Relaxed surfaces of Ga2Ni2Ge2O9 (P-3c1)

Miller indices refer to the conventional cell with roughly a = 5.0 Å, c = 13.3 Å. A slab's termination, or an adsorbate's site, needn't be the most stable one. Unless it was free, the lattice is the bulk crystal's, which may come from another functional.

A (0001) slab (8 Ga, 8 Ge, 8 Ni and 36 O atoms), relaxed in r2SCAN+U:
60
Lattice="4.9856 0 0 0 8.6352 0 0 0 26.7718" pbc="T T F"
O 1.577 0.079 7.797
O 4.13 1.328 7.798
Ga 0 2.88 7.753
O 1.772 2.914 7.797
O 4.07 4.397 7.797
O 1.637 5.645 7.798
Ga 2.493 7.197 7.753
O 4.265 7.232 7.797
Ge 0 0.001 8.723
Ge 2.493 4.318 8.723
Ni 2.494 1.441 9.06
Ni 0.001 5.758 9.06
O 3.555 0.011 10.05
O 0.724 1.233 10.05
O 3.199 3.074 10.05
O 1.062 4.328 10.05
O 3.217 5.55 10.05
O 0.706 7.392 10.05
Ni 0.001 2.877 10.901
Ni 2.493 7.195 10.901
Ge 0 0 11.386
Ge 2.493 4.317 11.386
O 4.234 1.483 12.287
O 1.584 2.925 12.286
O 4.153 4.226 12.287
O 1.742 5.801 12.287
O 4.076 7.243 12.286
O 1.66 8.544 12.287
Ga 2.493 1.439 13.096
Ga 0 5.757 13.096
Ga 0 2.879 13.675
Ga 2.493 7.196 13.675
O 3.325 0.091 14.485
O 0.909 1.393 14.485
O 3.244 2.834 14.485
O 0.832 4.409 14.485
O 3.402 5.71 14.485
O 0.751 7.152 14.485
Ge 0 0 15.386
Ge 2.493 4.318 15.386
Ni 2.492 1.44 15.871
Ni 4.985 5.758 15.871
O 4.28 1.243 16.722
O 1.768 3.085 16.721
O 3.923 4.307 16.722
O 1.787 5.561 16.722
O 4.261 7.402 16.721
O 1.431 8.625 16.722
Ni 4.985 2.877 17.712
Ni 2.492 7.195 17.712
Ge 0 -0.001 18.049
Ge 2.493 4.317 18.049
O 0.721 1.404 18.975
Ga 2.493 1.438 19.019
O 3.348 2.99 18.974
O 0.916 4.239 18.974
O 3.213 5.721 18.975
Ga 0 5.756 19.019
O 0.856 7.308 18.974
O 3.409 8.556 18.974
